Relaxed crystal structures

Y3Ag2Al7 (R-3m), relaxed in r2SCAN:
{"group": "R-3m", "cell": {"a": 5.536, "c": 26.248}, "sites": [["Y", "3a", 0, 0, 0], ["Y", "6c", 0, 0, 0.1423], ["Ag", "6c", 0, 0, 0.3356], ["Al", "3b", 0, 0, 0.5], ["Al", "18h", 0.1631, 0.8369, 0.2501]]}

LiCaAl4 (R-3m), relaxed in r2SCAN:
{"group": "R-3m", "cell": {"a": 5.525, "c": 26.973}, "sites": [["Al", "3a", 0, 0, 0], ["Al", "3b", 0, 0, 0.5], ["Ca", "6c", 0, 0, 0.1896], ["Li", "6c", 0, 0, 0.3151], ["Al", "18h", 0.4995, 0.5005, 0.2523]]}

CaScAl4 (R-3m), relaxed in r2SCAN:
{"group": "R-3m", "cell": {"a": 5.486, "c": 26.925}, "sites": [["Al", "3a", 0, 0, 0], ["Al", "3b", 0, 0, 0.5], ["Ca", "6c", 0, 0, 0.1879], ["Sc", "6c", 0, 0, 0.3137], ["Al", "18h", 0.4979, 0.5021, 0.2541]]}

ScZrAl4 (R-3m), relaxed in r2SCAN:
{"group": "R-3m", "cell": {"a": 5.318, "c": 26.1}, "sites": [["Al", "3a", 0, 0, 0], ["Al", "3b", 0, 0, 0.5], ["Zr", "6c", 0, 0, 0.1871], ["Sc", "6c", 0, 0, 0.3123], ["Al", "18h", 0.5003, 0.4997, 0.2491]]}

ZrTiAl4 (R-3m), relaxed in r2SCAN:
{"group": "R-3m", "cell": {"a": 5.222, "c": 25.526}, "sites": [["Al", "3a", 0, 0, 0], ["Al", "3b", 0, 0, 0.5], ["Zr", "6c", 0, 0, 0.1884], ["Ti", "6c", 0, 0, 0.3132], ["Al", "18h", 0.4993, 0.5007, 0.2516]]}

ScZrBeAl3 (R-3m), relaxed in r2SCAN:
{"group": "R-3m", "cell": {"a": 5.267, "c": 24.979}, "sites": [["Be", "3a", 0, 0, 0], ["Be", "3b", 0, 0, 0.5], ["Zr", "6c", 0, 0, 0.1873], ["Sc", "6c", 0, 0, 0.3127], ["Al", "18h", 0.5005, 0.4995, 0.249]]}

ScZrBeAl3 (R-3m), relaxed in PBEsol:
{"group": "R-3m", "cell": {"a": 5.243, "c": 24.794}, "sites": [["Be", "3a", 0, 0, 0], ["Be", "3b", 0, 0, 0.5], ["Zr", "6c", 0, 0, 0.1873], ["Sc", "6c", 0, 0, 0.3127], ["Al", "18h", 0.5005, 0.4995, 0.2491]]}

LiScZrAl3 (R-3m), relaxed in r2SCAN:
{"group": "R-3m", "cell": {"a": 5.391, "c": 25.537}, "sites": [["Li", "3a", 0, 0, 0], ["Li", "3b", 0, 0, 0.5], ["Zr", "6c", 0, 0, 0.1893], ["Sc", "6c", 0, 0, 0.3111], ["Al", "18h", 0.5008, 0.4992, 0.248]]}

Ca3Be2Al7 (R-3m), relaxed in PBEsol:
{"group": "R-3m", "cell": {"a": 5.539, "c": 24.993}, "sites": [["Ca", "3a", 0, 0, 0], ["Ca", "6c", 0, 0, 0.1421], ["Be", "6c", 0, 0, 0.335], ["Al", "3b", 0, 0, 0.5], ["Al", "18h", 0.1643, 0.8357, 0.258]]}

Li2Ca3Al7 (R-3m), relaxed in PBEsol:
{"group": "R-3m", "cell": {"a": 5.589, "c": 26.501}, "sites": [["Ca", "3a", 0, 0, 0], ["Ca", "6c", 0, 0, 0.1417], ["Li", "6c", 0, 0, 0.3346], ["Al", "3b", 0, 0, 0.5], ["Al", "18h", 0.1648, 0.8352, 0.2516]]}

LiCaAl2 (R-3m), relaxed in r2SCAN:
{"group": "R-3m", "cell": {"a": 5.61, "c": 27.229}, "sites": [["Ca", "3a", 0, 0, 0], ["Ca", "6c", 0, 0, 0.1415], ["Li", "6c", 0, 0, 0.3334], ["Li", "3b", 0, 0, 0.5], ["Al", "18h", 0.1661, 0.8339, 0.2514]]}

ScZrTiAl3 (R-3m), relaxed in r2SCAN:
{"group": "R-3m", "cell": {"a": 5.414, "c": 26.425}, "sites": [["Ti", "3a", 0, 0, 0], ["Ti", "3b", 0, 0, 0.5], ["Zr", "6c", 0, 0, 0.1856], ["Sc", "6c", 0, 0, 0.3127], ["Al", "18h", 0.5003, 0.4997, 0.2492]]}

ScHfBeAl3 (R-3m), relaxed in r2SCAN:
{"group": "R-3m", "cell": {"a": 5.235, "c": 24.87}, "sites": [["Be", "3a", 0, 0, 0], ["Be", "3b", 0, 0, 0.5], ["Hf", "6c", 0, 0, 0.1871], ["Sc", "6c", 0, 0, 0.3127], ["Al", "18h", 0.5005, 0.4995, 0.2485]]}

ScZrMoAl3 (R-3m), relaxed in PBEsol:
{"group": "R-3m", "cell": {"a": 5.304, "c": 26.033}, "sites": [["Mo", "3a", 0, 0, 0], ["Mo", "3b", 0, 0, 0.5], ["Zr", "6c", 0, 0, 0.1846], ["Sc", "6c", 0, 0, 0.3141], ["Al", "18h", 0.5008, 0.4992, 0.2496]]}

CaZrAl4 (R-3m), relaxed in r2SCAN:
{"group": "R-3m", "cell": {"a": 5.433, "c": 26.975}, "sites": [["Al", "3a", 0, 0, 0], ["Al", "3b", 0, 0, 0.5], ["Ca", "6c", 0, 0, 0.1878], ["Zr", "6c", 0, 0, 0.3144], ["Al", "18h", 0.4982, 0.5018, 0.2544]]}
